Relaxed crystal structures

Cr3Te2S2 (C2/m), relaxed in r2SCAN:
{"group": "C2/m", "cell": {"a": 13.223, "b": 3.803, "c": 6.497, "beta": 112.6}, "sites": [["Cr", "2a", 0, 0, 0], ["Cr", "4i", 0.2627, 0, 0.2233], ["Te", "4i", 0.3734, 0, 0.6893], ["S", "4i", 0.1394, 0, 0.8411]]}

Cr2Se3 (P-31c), relaxed in r2SCAN:
{"group": "P-31c", "cell": {"a": 6.333, "c": 11.788}, "sites": [["Cr", "2b", 0, 0, 0], ["Cr", "2c", "1/3", "2/3", 0.25], ["Cr", "4f", "1/3", "2/3", 0.5131], ["Se", "12i", 0.0155, 0.3415, 0.1191]]}

Cr5Se8 (C2/m), relaxed in r2SCAN:
{"group": "C2/m", "cell": {"a": 18.849, "b": 3.613, "c": 9.033, "beta": 104.08}, "sites": [["Cr", "2a", 0, 0, 0], ["Cr", "4i", 0.2956, 0, 0.6591], ["Cr", "4i", 0.3436, 0, 0.0245], ["Se", "4i", 0.0862, 0, 0.8221], ["Se", "4i", 0.1698, 0, 0.4964], ["Se", "4i", 0.2379, 0, 0.1569], ["Se", "4i", 0.4248, 0, 0.8437]]}

Cr2S3 (P-31c), relaxed in r2SCAN:
{"group": "P-31c", "cell": {"a": 5.953, "c": 11.265}, "sites": [["Cr", "2b", 0, 0, 0], ["Cr", "2c", "1/3", "2/3", 0.25], ["Cr", "4f", "1/3", "2/3", 0.5127], ["S", "12i", 0.0158, 0.343, 0.1193]]}
